Relaxed structures: Pt3Bi on amorphous HfSiO4

The learned potential PET-MAD made the oxide and the electrode by melting and quenching. DFT then relaxed the atoms toward forces of 0.1 eV/Å.

A periodic stack of oxide and electrode (Bi15Hf19O76Pt45Si19), relaxed in r2SCAN:
174
Lattice="10.5 0 0 0 10.5 0 0 0 27.3177" pbc="T T T"
O 7.784 7.361 0.081
Si 0.139 1.981 0.323
O 7.246 2.699 0.427
O 1.626 1.3 0.518
O 6.097 9.47 0.516
O 2.337 9.204 0.636
Hf 0.182 8.454 1.042
Si 7.424 8.625 1.037
Hf 6.114 1.147 1.119
O 0.643 6.543 1.057
O 8.865 9.413 1.08
O 4.26 6.883 1.204
O 9.765 1.833 1.635
O 4.138 1.115 1.742
O 6.261 5.262 1.673
O 9.324 4.772 2.056
Hf 2.429 0.023 2.235
Hf 7.53 3.924 2.23
Si 4.777 5.725 2.181
O 3.791 4.431 2.302
Si 10.396 5.915 2.35
O 7.37 0.537 2.422
O 7.092 8.07 2.531
O 0.528 9.894 2.48
O 5.965 2.617 2.639
O 9.577 7.329 2.745
Hf 9.227 0.377 3.051
Hf 4.102 2.683 3.109
O 3.262 9.222 3.429
O 0.946 5.695 3.537
Si 8.285 7.912 3.624
O 2.347 1.459 3.729
O 4.869 6.339 3.665
O 7.378 4.362 4.199
O 8.776 9.301 4.196
O 9.573 1.484 4.67
O 7.897 6.878 4.771
Si 3.122 8.888 5.01
O 4.232 2.309 5.078
Si 4.538 6.394 5.232
Si 2.94 1.372 5.308
Si 7.287 5.486 5.339
O 1.754 8.057 5.287
Hf 1.326 6.139 5.401
O 10.48 4.242 5.511
O 3.18 5.593 5.629
O 4.346 7.977 5.584
O 3.174 10.337 5.764
O 5.812 5.749 5.974
Hf 10.443 2.353 6.145
O 1.834 1.998 6.288
O 8.169 5.167 6.659
Si 9.715 4.835 6.908
O 0.17 6.117 7.107
O 9.764 3.448 7.741
Bi 4.646 7.609 9.039
Bi 4.462 1.413 9.41
Bi 0.699 1.524 9.487
Bi 9.032 7.971 9.516
Bi 1.415 5.501 10.027
Bi 6.7 4.484 10.132
Pt 4.141 5.516 10.729
Pt 6.664 7.3 10.832
Pt 2.655 2.97 10.886
Pt 2.662 7.983 10.851
Pt 5.088 9.626 10.892
Pt 2.57 0.136 10.966
Pt 0.012 9.785 10.991
Pt 7.805 9.867 11.021
Pt 6.488 1.589 11.165
Pt 9.182 1.614 11.274
Pt 8.986 5.949 11.282
Pt 0.233 3.8 12.013
Pt 4.942 3.408 12.284
Pt 7.885 3.627 12.497
Pt 0.892 6.615 12.543
Pt 4.471 7.26 12.773
Pt 0.901 1.344 12.854
Pt 9.251 8.362 12.927
Pt 1.681 9.139 13.07
Bi 2.604 4.64 13.441
Bi 6.584 8.818 13.502
Bi 3.655 0.605 13.626
Bi 5.978 5.292 14.03
Bi 9.33 5.51 14.13
Bi 7.346 1.421 14.278
Pt 9.833 2.795 14.513
Pt 9.792 10.444 14.501
Pt 4.885 2.708 14.959
Pt 2.048 2.51 15.089
Pt 0.763 7.848 15.097
Pt 3.566 8.142 15.104
Pt 8.672 8.143 15.587
Pt 1.864 10.224 15.643
Pt 6.107 8.463 16.177
Pt 4.821 6.159 16.476
Pt 5.942 0.651 16.616
Pt 7.394 6.107 16.61
Pt 2.208 6.197 16.576
Pt 0.034 1.462 16.708
Pt 8.762 3.768 16.835
Pt 10.034 6.16 16.821
Pt 8.384 10.344 16.948
Pt 6.135 3.835 17.044
Pt 0.903 3.951 17.123
Pt 3.471 3.979 17.051
Pt 3.483 1.4 17.182
Pt 3.986 9.408 17.464
Pt 10.399 8.696 17.605
Pt 7.509 1.856 18.446
Pt 1.669 10.492 18.363
Bi 2.255 7.815 18.722
Bi 4.939 2.561 19.099
Pt 9.713 0.538 19.171
Bi 9.822 3.207 19.313
O 6.691 6.369 19.645
O 7.286 9.066 19.797
Si 7.376 7.593 20.436
Hf 7.449 0.181 20.889
O 8.962 7.348 20.86
O 3.492 6.307 20.981
O 5.579 0.66 21.281
O 6.279 4.044 21.285
Hf 5.453 5.903 21.273
O 0.378 9.275 21.32
O 0.9 6.725 21.436
Si 10.25 7.821 21.653
O 6.462 7.522 21.791
O 7.948 1.94 22.022
Si 2.273 6.058 21.998
O 3.167 10.368 22.015
O 1.999 4.504 22.228
O 1.025 1.954 22.331
Si 4.43 0.81 22.388
Si 7.159 3.384 22.435
O 8.065 9.613 22.515
O 3.88 2.319 22.57
Hf 1.314 10.437 22.58
O 8.565 4.155 22.798
Hf 9.696 2.508 23.026
O 5.098 5.743 23.237
O 9.981 7.994 23.34
O 2.486 6.727 23.498
Hf 2.401 3.142 23.569
Si 8.451 8.675 23.749
O 10.146 0.577 23.799
O 6.333 3.101 23.79
O 5.004 0.369 23.878
O 7.722 7.349 24.252
O 1.697 9.48 24.338
O 0.254 3.48 24.462
O 8.409 1.918 24.946
Hf 4.166 5.894 24.864
Hf 1.18 7.468 24.91
O 2.801 1.428 25.037
O 3.115 4.271 24.988
Si 9.235 0.558 25.13
O 8.51 9.624 25.123
Si 4.346 0.842 25.261
O 0.212 5.864 25.544
Hf 6.823 3.125 25.69
Si 10.143 4.372 25.715
O 8.489 4.567 25.794
Hf 7.235 6.364 25.832
O 5.839 4.865 25.866
O 5.44 7.358 25.858
O 2.876 7.314 25.964
O 5.408 1.648 26.206
O 3.882 10.072 26.184
Hf 1.807 10.354 26.215
O 10.262 0.844 26.399
O 0.436 8.739 26.386
O 0.102 3.466 27.004
Hf 4.266 8.248 27.155

A periodic stack of oxide and electrode (Bi15Hf19O76Pt45Si19), relaxed in r2SCAN:
174
Lattice="10.5 0 0 0 10.5 0 0 0 27.1274" pbc="T T T"
O 5.432 0.617 0.32
O 9.151 0.775 0.349
O 1.688 4.263 0.291
O 2.842 10.213 0.349
O 4.188 5.056 0.43
O 2.054 7.291 0.443
O 3.627 2.42 0.822
O 7.821 8.562 0.894
Hf 6.037 9.25 0.941
Si 3.099 3.991 0.966
Hf 1.491 9.12 1.173
O 10.197 2.877 1.527
Hf 8.887 7.054 1.512
Si 9.921 1.307 1.661
O 6.157 3.588 1.834
O 0.748 0.461 2.048
Hf 5.283 1.892 1.96
O 9.859 5.248 1.984
O 7.236 6.073 2.102
O 6.66 0.387 2.472
O 10.307 8.269 2.51
O 5.082 8.539 2.534
O 3.103 4.132 2.577
Si 6.735 4.743 2.853
O 9.043 1.281 3.058
O 2.713 9.576 3.123
Hf 9.874 3.881 3.456
Si 7.801 0.351 3.619
O 7.948 3.969 3.58
Si 4.052 8.779 3.7
O 4.522 1.759 3.789
O 8.29 9.32 3.836
Si 2.296 4.005 3.94
O 1.362 2.625 3.974
O 5.593 5.097 3.967
O 1.161 5.167 4.008
Si 9.801 8.738 4.011
Hf 1.65 0.555 4.061
O 3.491 7.467 4.476
O 0.188 9.929 4.62
O 9.775 7.4 4.898
O 4.722 9.716 4.878
O 7.285 1.017 4.984
O 3.359 4.104 5.136
Si 4.88 4.694 5.357
Hf 5.51 1.61 5.5
O 9.81 4.315 5.465
Hf 0.258 5.948 5.748
O 2.518 0.214 5.785
O 5.665 3.476 6.074
Si 3.459 7.062 6.072
O 4.694 6.018 6.292
Si 3.851 9.946 6.284
O 2.058 6.398 6.439
O 3.641 8.467 6.904
O 4.776 0.535 7.018
Bi 9.277 1.189 8.574
Bi 10.025 6.962 8.638
Bi 6.789 4.72 8.934
Bi 2.444 2.863 9.319
Pt 7.611 7.647 9.677
Bi 4.91 9.092 9.657
Pt 9.873 9.339 9.807
Pt 7.41 10.346 10.033
Pt 10.217 2.844 10.417
Pt 5.292 6.376 10.425
Pt 1.169 0.671 10.482
Pt 7.497 2.564 10.487
Pt 1.439 7.703 10.522
Pt 4.91 3.55 10.6
Pt 2.632 5.209 10.603
Pt 10.459 5.445 10.757
Pt 5.363 0.996 11.252
Pt 3.126 9.787 11.66
Pt 3.049 2.008 12.022
Bi 8.325 6.731 12.11
Pt 5.961 8.871 12.149
Pt 3.496 7.176 12.183
Pt 8.821 3.986 12.402
Pt 0.432 9.453 12.399
Pt 6.248 4.942 12.474
Pt 0.997 3.755 12.599
Bi 8.324 10.467 12.707
Pt 3.534 4.616 13.067
Pt 5.38 2.607 13.457
Bi 1.117 6.663 13.616
Bi 1.288 1.269 13.987
Pt 9.243 8.066 14.271
Bi 4.151 8.543 14.378
Pt 6.801 6.686 14.565
Pt 7.402 1.439 14.743
Pt 7.416 4.065 14.688
Pt 10.168 4.443 14.733
Pt 6.851 9.358 14.799
Pt 1.242 9.16 14.936
Pt 4.654 0.631 15.05
Pt 3.272 2.813 15.347
Pt 4.961 4.896 15.399
Pt 2.24 5.225 15.701
Pt 8.66 5.875 16.341
Pt 0.754 2.648 16.441
Pt 5.787 2.559 16.643
Pt 4.104 7.03 16.731
Pt 8.747 0.429 16.845
Pt 8.619 3.009 16.794
Pt 9.512 8.325 16.947
Pt 1.527 7.603 17.046
Pt 3.288 9.744 16.954
Pt 0.763 0.027 17.108
Pt 6.756 7.726 17.097
Pt 6.05 10.425 17.262
Bi 0.351 5.16 17.717
Bi 3.069 1.785 17.838
Bi 6.509 4.918 17.805
Bi 4.757 8.563 18.885
Bi 8.016 9.419 18.935
O 0.556 1.149 20.251
O 1.334 8.993 20.427
O 10.489 3.822 20.645
O 5.098 3.036 20.891
O 10.147 6.446 20.927
O 7.983 4.796 21.01
Si 0.742 10.308 21.127
Si 0.725 2.491 21.206
O 2.367 2.708 21.242
Si 9.549 4.989 21.342
O 9.844 9.549 21.703
Si 3.891 2.393 21.751
Hf 6.238 4.373 21.869
Hf 0.804 7.71 21.904
O 4.09 0.804 22.012
O 5.03 5.872 22.103
O 2.835 8.219 22.375
O 1.576 0.08 22.541
O 10.45 1.997 22.549
O 1.694 5.978 22.822
O 9.798 4.893 22.958
O 4.162 3.195 23.177
O 7.299 0.114 23.322
Hf 3.663 6.642 23.28
Hf 3.501 9.943 23.289
Hf 8.906 9.419 23.427
O 7.685 7.854 23.615
O 1.513 3.537 23.665
O 6.94 4.101 23.663
Si 0.741 4.915 23.688
O 0.013 8.068 23.826
O 4.971 8.239 23.862
Hf 1.01 1.645 24.213
Si 6.413 7.917 24.615
O 4.993 0.478 24.69
Si 3.837 3.555 24.729
O 2.448 0.171 24.817
O 9.758 0.246 24.777
Si 6.603 0.291 24.758
O 3.712 5.188 24.812
O 2.6 7.471 25.017
O 0.513 5.403 25.219
O 2.744 2.543 25.398
O 6.235 6.485 25.384
Hf 6.682 4.495 25.521
O 6.792 9.3 25.517
O 7.519 1.392 25.574
O 5.15 3.19 25.644
O 10.233 2.45 25.739
Hf 0.673 7.491 25.701
Si 9.116 1.257 25.922
Hf 3.732 0.984 26.328
O 8.278 4.15 26.536
Hf 3.681 6.707 26.585
O 0.296 9.085 26.782
O 9.736 6.537 26.934
O 4.862 8.148 26.961
Hf 10.199 4.457 27.116

A periodic stack of oxide and electrode (Bi15Hf19O76Pt45Si19), relaxed in r2SCAN:
174
Lattice="10.5 0 0 0 10.5 0 0 0 26.7234" pbc="T T T"
O 5.63 9.417 0.152
Hf 1.189 1.926 0.42
O 9.774 1.712 0.518
O 3.275 5.314 0.53
Hf 10.415 6.484 0.935
Si 2.219 9.069 0.986
O 8.112 9.694 0.998
O 1.326 7.769 1.268
O 5.305 7.127 1.463
O 1.327 10.382 1.546
O 8.839 7.183 1.648
Si 5.138 8.74 1.556
O 3.586 9.077 1.841
O 7.547 2.66 1.997
O 2.21 2.451 2.053
O 4.792 3.454 2.131
O 0.312 4.941 2.105
Hf 4.299 5.644 2.148
Si 6.324 3.385 2.778
Hf 8.196 8.717 2.801
O 6.08 9.26 2.755
Si 3.553 2.509 2.876
O 6.425 5.022 3.02
Si 0.646 10.351 3.14
O 4.325 1.155 3.178
O 10.069 9.177 3.238
O 10.394 1.252 3.387
O 3.142 6.394 3.507
Si 10.497 4.977 3.681
O 8.887 4.766 3.88
O 7.739 0.117 4.013
Hf 8.6 1.87 3.95
O 7.644 7.194 4.11
O 1.89 10.116 4.136
O 6.435 2.598 4.18
O 3.314 3.476 4.155
Si 7.507 5.62 4.229
Hf 5.652 0.245 4.33
O 0.571 6.384 4.277
O 0.696 3.772 4.513
Si 2.125 6.561 4.777
O 4.386 9.334 4.825
Si 2.148 3.745 5.282
Si 2.848 9.465 5.29
O 6.963 4.977 5.593
O 2.288 7.947 5.571
O 8.454 2.313 5.798
O 2.396 5.291 5.775
O 5.52 1.125 6.14
O 2.194 2.63 6.406
Hf 6.697 3.176 6.456
O 2.853 10.397 6.604
O 4.736 3.455 6.8
Hf 3.78 1.635 7.185
Bi 8.79 6.739 8.051
Bi 9.819 2.607 8.455
Bi 5.167 8.648 8.452
Pt 5.086 3.402 8.912
Pt 7.555 4.378 8.927
Bi 2.937 5.253 8.883
Bi 1.477 9.997 9.222
Pt 7.366 1.824 9.413
Pt 4.997 0.597 9.713
Pt 7.392 9.651 9.671
Pt 2.869 2.151 9.825
Pt 6.921 6.943 9.949
Pt 3.095 7.866 10.038
Pt 0.864 4.079 10.115
Pt 9.837 8.306 10.081
Pt 9.621 0.494 10.39
Pt 9.355 5.678 10.494
Pt 4.747 5.759 10.952
Pt 1.181 6.612 11.346
Pt 5.108 2.96 11.423
Pt 5.276 8.94 11.447
Pt 2.953 10.372 11.547
Pt 7.212 4.578 11.681
Pt 1.025 1.993 11.791
Pt 6.709 0.781 11.936
Pt 8.78 2.478 11.998
Pt 2.742 4.342 12.091
Pt 8.464 9.196 12.183
Pt 6.662 6.958 12.666
Pt 0.057 4.44 12.813
Bi 3.26 7.708 12.894
Bi 0.543 10.108 12.957
Bi 3.375 1.971 13.39
Bi 9.693 7.022 13.396
Pt 6.458 2.929 13.689
Pt 4.663 5.439 13.81
Pt 6.428 9.262 13.866
Pt 8.228 0.629 14.198
Pt 10.411 2.156 14.27
Pt 8.017 5.09 14.253
Pt 2.08 5.26 14.523
Pt 6.203 7.033 15.439
Pt 8.58 8.668 15.613
Pt 5.433 1.6 15.703
Pt 10.221 4.573 15.725
Pt 3.302 7.378 15.71
Pt 1.998 2.987 15.849
Pt 0.251 10.245 15.762
Pt 8.143 2.724 15.859
Pt 0.51 7.309 15.888
Pt 2.917 0.515 15.963
Pt 5.879 4.327 15.995
Pt 4.969 9.437 15.978
Bi 7.267 0.102 16.978
Bi 8.486 6.298 16.95
Pt 2.133 5.356 17.152
Bi 10.393 2.044 17.265
Bi 2.013 9.029 17.48
Bi 4.064 2.994 17.566
Bi 4.802 6.302 17.677
O 2.037 5.668 19.281
O 0.389 7.796 20.028
Si 1.018 6.324 20.281
O 10.328 5.231 20.629
O 6.193 9.298 20.559
O 3.53 10.434 20.611
O 8.852 9.314 20.684
O 0.913 10.158 20.982
O 1.887 2.161 21.066
Si 10.382 8.915 21.11
O 4.155 7.863 21.238
Si 4.664 9.384 21.207
Si 2.201 0.591 21.338
Si 7.515 8.66 21.323
O 7.671 7.039 21.539
O 7.021 4.213 21.601
O 1.749 6.322 21.796
Hf 1.414 3.978 21.921
Hf 8.653 5.162 21.914
O 3.49 4.524 21.964
O 9.689 3.219 22.077
O 8.027 1.103 22.569
Hf 5.287 3.887 22.586
O 10.267 8.214 22.574
O 4.854 9.947 22.718
O 5.598 2.011 22.758
Hf 3.7 6.662 22.759
O 7.257 9.036 22.915
O 2.442 0.497 23.01
Si 9.202 2.03 23.065
O 5.497 5.819 23.241
O 10.469 1.067 23.337
O 0.1 5.168 23.254
O 2.406 8.269 23.443
Hf 6.45 0.461 23.554
O 1.756 3.014 23.694
Hf 0.828 7.026 23.758
Si 1.416 1.428 23.922
O 8.189 5.679 23.889
Hf 6.825 7.273 23.902
O 2.524 5.864 24.31
O 4.865 7.941 24.28
O 8.823 2.756 24.532
Hf 3.604 9.492 24.481
O 4.494 3.596 24.591
O 4.675 0.778 24.925
Hf 9.62 4.618 25.07
O 7.409 0.343 25.442
O 1.528 0.933 25.423
O 7.473 8.158 25.528
Si 4.674 2.267 25.599
Hf 2.761 4.378 25.617
O 10.449 6.495 25.582
O 0.867 3.811 26.11
O 2.631 9.145 26.163
O 3.298 2.52 26.425
O 6.042 2.501 26.379
Si 7.224 9.51 26.41
Hf 8.036 2.382 26.64
O 8.524 4.322 26.632

A periodic stack of oxide and electrode (Bi15Hf19O76Pt45Si19), relaxed in r2SCAN:
174
Lattice="10.5 0 0 0 10.5 0 0 0 26.5311" pbc="T T T"
O 8.442 2.389 0.03
O 2.992 3.642 0.079
O 4.938 5.833 0.085
Hf 2.988 5.54 0.193
O 8.903 6.729 0.366
Si 9.837 1.795 0.512
O 5.792 2.826 0.52
O 2.692 10.35 0.479
Hf 4.092 1.837 0.567
O 9.705 0.167 0.714
O 0.912 5.113 0.893
Si 7.301 3.022 1.009
O 7.643 4.554 1.227
Hf 0.059 6.861 1.254
O 6.285 7.718 1.322
O 5.204 0.56 1.802
O 8.883 8.656 1.837
O 0.875 8.889 1.837
Si 2.453 9.537 1.871
O 10.272 2.429 1.97
Hf 1.601 3.521 1.976
O 2.894 2.16 2.118
O 3.528 8.367 2.074
Si 9.973 9.794 2.096
Hf 7.685 6.278 2.166
O 3.023 5.19 2.305
O 7.506 2.034 2.391
Si 6.119 1.253 2.925
O 9.588 6.154 2.936
O 2.328 10.458 3.166
Hf 5.107 8.364 3.339
O 9.987 0.185 3.402
O 6.824 5.178 3.592
O 5.404 2.371 3.804
O 7.123 7.749 3.776
O 6.631 10.48 3.844
O 0.744 3.739 3.89
Si 3.157 5.652 3.887
Hf 9.638 2.182 4.026
O 4.382 6.699 4.051
O 1.686 6.309 4.229
O 4.242 9.537 4.637
Si 2.898 10.452 4.694
O 8.794 3.931 4.788
O 3.335 4.276 4.77
Hf 10.449 5.544 4.805
Si 7.412 4.828 5.02
Si 8.019 7.867 5.135
O 9.576 8.304 5.074
O 3.175 1.475 5.186
Si 7.062 0.128 5.443
O 8.531 0.846 5.397
O 0.402 1.709 5.483
O 8.174 6.249 5.615
O 1.746 9.766 5.596
Hf 4.934 2.7 5.684
Hf 1.876 3.166 5.837
Hf 10.341 10.11 5.859
O 6.357 4.126 5.996
O 7.219 9.066 5.96
O 6.014 1.069 6.221
O 0.698 4.663 6.364
O 3.456 3.124 7.076
Bi 1.367 7.647 8.308
Pt 10.073 9.694 8.326
Bi 4.431 9.948 8.457
Bi 7.816 2.817 8.602
Bi 5.555 6.305 8.742
Pt 3.884 4.012 8.939
Pt 8.59 7.778 9.344
Pt 0.484 1.336 9.566
Pt 3.123 1.552 9.656
Pt 10.416 5.845 9.726
Pt 7.793 5.307 9.773
Pt 5.834 1.395 9.953
Pt 1.502 3.764 9.952
Pt 2.064 9.675 10.044
Pt 8.411 0.62 10.071
Pt 6.468 9.206 10.164
Pt 4.037 7.843 10.419
Pt 9.521 3.375 10.727
Pt 5.696 3.916 10.831
Pt 3.242 5.313 11.136
Pt 9.997 9.181 11.109
Pt 1.515 7.406 11.436
Pt 7.944 7.443 11.946
Pt 5.524 6.403 12.098
Pt 2.631 0.872 12.183
Pt 10.376 1.248 12.195
Pt 7.605 2.135 12.203
Bi 4.902 9.765 12.347
Pt 7.694 4.769 12.428
Bi 10.314 5.565 12.606
Pt 7.889 9.98 12.593
Pt 1.519 3.36 12.687
Bi 4.437 2.825 12.991
Pt 1.054 9.43 13.217
Bi 3.042 6.485 13.652
Pt 6.168 0.999 14.085
Pt 9.587 7.803 14.124
Pt 8.814 1.339 14.432
Pt 7.215 6.607 14.369
Pt 5.004 8.117 14.468
Pt 1.075 1.48 14.636
Pt 3.148 10.178 14.673
Pt 3.11 4.081 14.93
Bi 8.067 3.957 15.009
Pt 0.349 4.144 15.102
Pt 7.512 9.172 15.348
Pt 1.453 8.021 15.452
Pt 10.114 10.015 15.729
Pt 5.193 5.586 15.844
Pt 5.696 2.837 16.035
Pt 5.249 0.007 16.376
Pt 3.16 1.773 16.476
Bi 10.14 6.413 16.572
Pt 3.701 8.299 16.818
Pt 2.374 5.866 16.921
Bi 7.774 0.973 16.981
Bi 6.318 7.661 17.243
Bi 1.765 10.123 17.487
Bi 1.104 3.31 17.551
Bi 4.169 4.025 17.964
O 9.836 8.099 19.596
O 7.555 9.52 20.001
O 5.926 1.067 20.215
O 3.985 2.895 20.494
Si 9.007 9.157 20.553
Si 10.422 7.287 20.925
Si 6.378 10.189 20.927
O 10.329 5.714 20.956
O 5.164 9.102 21.022
Si 5.379 2.339 21.075
O 9.902 10.346 21.109
O 6.538 3.457 21.288
O 0.974 3.038 21.43
O 1.15 8.078 21.548
O 2.333 0.435 21.834
O 9.051 7.968 21.82
Hf 2.707 2.37 22.033
O 3.939 7.1 22.383
Si 5.049 8.292 22.43
Hf 0.854 9.927 22.439
O 6.971 10.471 22.403
Hf 0.462 4.587 22.511
O 2.537 4.77 22.499
O 4.88 1.87 22.584
O 6.47 7.6 22.728
Hf 6.709 4.046 23.152
Si 3.645 5.718 23.179
O 8.231 5.298 23.291
O 4.986 4.938 23.564
Hf 8.17 7.23 23.593
O 4.669 9.415 23.568
O 0.36 6.397 23.779
O 0.249 0.648 23.923
O 10.285 3.367 23.929
O 2.231 2.352 24.008
Hf 6.121 0.744 24.062
O 1.824 8.733 24.136
O 6.991 2.482 24.214
Si 0.686 2.123 24.43
O 2.871 6.22 24.59
Si 1.462 7.194 24.604
O 9.202 8.506 24.775
Hf 3.401 9.657 25.151
O 4.385 0.889 25.278
O 6.854 7.415 25.385
O 7.02 10.251 25.565
O 4.385 8.268 26.017
O 0.585 2.123 26.097
O 1.462 7.256 26.242
Hf 8.121 8.851 26.316
Si 5.589 7.276 26.408

A periodic stack of oxide and electrode (Bi15Hf19O76Pt45Si19), relaxed in r2SCAN:
174
Lattice="10.5 0 0 0 10.5 0 0 0 28.164" pbc="T T T"
Hf 8.26 5.225 0.14
O 1.236 9.22 0.215
O 9.768 2.183 0.306
O 4.109 7.731 0.502
O 6.85 3.919 0.555
Si 5.518 3.061 0.832
O 4.102 3.965 1.008
O 9.092 9.834 1.23
Hf 0.754 5.984 1.517
O 7.337 6.511 1.59
Hf 7.575 8.494 1.708
O 2.867 5.901 1.787
Si 1.487 9.256 1.816
Hf 9.619 1.2 1.94
O 5.784 9.176 1.932
O 9.549 5.016 1.968
Si 4.358 8.366 2.029
O 5.571 2.296 2.24
O 1.521 3.878 2.272
Si 3.084 4.357 2.292
O 0.613 7.952 2.295
O 3.018 9.245 2.283
O 0.834 0.119 2.468
O 7.868 1.268 2.725
O 4.549 7.325 3.225
Si 6.75 2.247 3.367
O 8.565 7.857 3.42
O 7.329 3.754 3.57
Hf 7.7 5.703 3.572
O 1.044 5.996 3.646
O 10.314 2.144 3.687
O 3.785 4.052 3.684
Hf 0.221 4.166 3.962
Hf 10.345 7.464 4.325
O 2.953 1.187 4.393
Hf 1.13 0.754 4.473
O 1.195 9.134 4.605
O 6.194 1.549 4.701
O 9.35 5.538 4.701
O 6.505 6.34 4.927
O 1.638 3.763 5.241
Hf 4.762 7.139 5.221
Si 3.253 4.121 5.269
O 4.272 9.315 5.259
Hf 4.505 1.134 5.584
O 3.548 5.648 5.683
O 4.043 2.999 6.109
O 0.61 0.254 6.346
O 10.401 7.972 6.3
Si 0.991 9.169 6.295
Si 3.96 9.174 6.888
O 2.35 8.882 7.109
O 4.792 7.836 7.176
O 4.375 0.169 7.368
Bi 5.619 5.467 9.078
Bi 10.413 6.043 9.127
Bi 2.758 1.33 9.591
Bi 6.787 10.375 9.952
Pt 7.849 6.214 10.465
Pt 4.269 3.498 10.637
Pt 6.949 3.718 10.703
Pt 1.661 4.199 10.668
Pt 9.532 4.043 10.754
Pt 1.877 6.924 10.765
Pt 9.913 7.977 11.001
Pt 1.642 9.559 11.048
Pt 6.047 8.032 11.205
Pt 4.322 10.254 11.228
Pt 8.658 1.569 11.279
Pt 0.8 1.687 11.344
Pt 4.246 6.099 11.27
Pt 6.089 1.565 12.132
Pt 8.203 9.559 12.125
Pt 3.299 1.878 12.498
Pt 3.516 8.276 12.693
Pt 9.263 5.877 12.769
Pt 5.553 4.154 13
Pt 2.885 4.525 13.002
Pt 0.365 3.664 13.08
Pt 0.919 7.647 13.135
Pt 8.162 3.364 13.205
Bi 10.391 0.175 13.448
Bi 6.707 6.701 13.578
Bi 7.08 0.036 14.496
Pt 8.982 8.044 14.456
Bi 3.181 10.47 14.532
Pt 5.124 2.006 14.816
Pt 2.79 6.693 14.759
Pt 2.103 2.683 14.877
Pt 5.067 8.398 14.932
Bi 0.194 5.503 15.127
Pt 9.755 2.321 15.2
Pt 7.002 4.548 15.211
Pt 4.177 4.487 15.289
Pt 0.861 8.927 15.46
Pt 7.309 2.049 16.511
Pt 7.284 8.617 16.485
Pt 1.175 0.848 16.719
Pt 5.303 0.057 16.856
Pt 3.148 8.865 16.99
Pt 4.423 6.488 17.131
Pt 9.455 7.143 17.05
Pt 3.526 2.251 17.18
Pt 8.756 4.355 17.168
Pt 1.089 3.582 17.289
Pt 1.75 6.5 17.273
Pt 5.645 4.049 17.473
Pt 6.992 6.325 17.806
Bi 9.542 1.841 18.098
Bi 0.688 9.038 18.228
Bi 5.387 8.55 18.693
Bi 3.259 4.568 18.761
Bi 5.684 1.775 18.882
Bi 10.409 5.466 19.051
O 8.488 7.523 20.491
Hf 7.026 6.112 20.632
O 5.046 5.878 20.891
O 7.882 4.387 21.044
O 10.11 9.616 21.048
Si 9.292 8.318 21.623
O 1.679 1.442 21.703
O 4.258 0.699 22.043
O 9.243 2.215 21.961
O 3.618 3.301 21.991
Hf 10.446 0.684 22.149
Si 8.787 3.755 22.22
Hf 3.835 5.239 22.235
Si 3.123 1.807 22.302
O 1.993 5.9 22.258
O 10.127 4.655 22.394
O 10.315 7.332 22.422
O 7.007 6.772 22.575
O 8.293 9.015 22.728
Si 0.497 5.938 22.872
Si 7.123 8.108 23.437
O 5.746 8.985 23.47
O 7.918 3.751 23.601
O 6.713 1.343 23.75
Hf 5.117 0.267 23.788
O 4.766 5.602 23.944
O 0.244 10.33 23.875
O 3.063 1.629 23.987
Si 7.116 2.705 24.527
O 0.586 5.838 24.492
O 5.692 3.336 24.998
O 3.086 4.03 24.956
O 7.596 7.927 25.001
O 0.853 2.617 25.242
Si 2.452 2.566 25.199
Si 4.64 4.563 25.157
Si 0.66 9.77 25.309
O 2.248 9.677 25.513
O 4.763 0.235 25.809
O 8.073 2.325 25.782
O 0.058 8.279 25.836
O 10.293 0.17 26.437
Hf 0.594 6.254 26.364
O 5.371 8.063 26.38
Hf 9.838 2.536 26.534
Si 6.93 7.688 26.455
O 2.99 2.038 26.625
O 2.526 7.108 26.6
O 4.728 5.091 26.667
Hf 3.62 8.899 26.8
O 9.673 4.546 26.899
O 7.29 6.189 26.928
Si 4.233 1.109 27.092
O 7.738 8.584 27.643
Hf 9.835 9.042 27.649
O 5.345 2.05 27.764
O 1.572 5.224 27.889
Hf 3.497 5.911 27.933
O 10.006 6.942 28.114
O 3.74 10.431 28.058
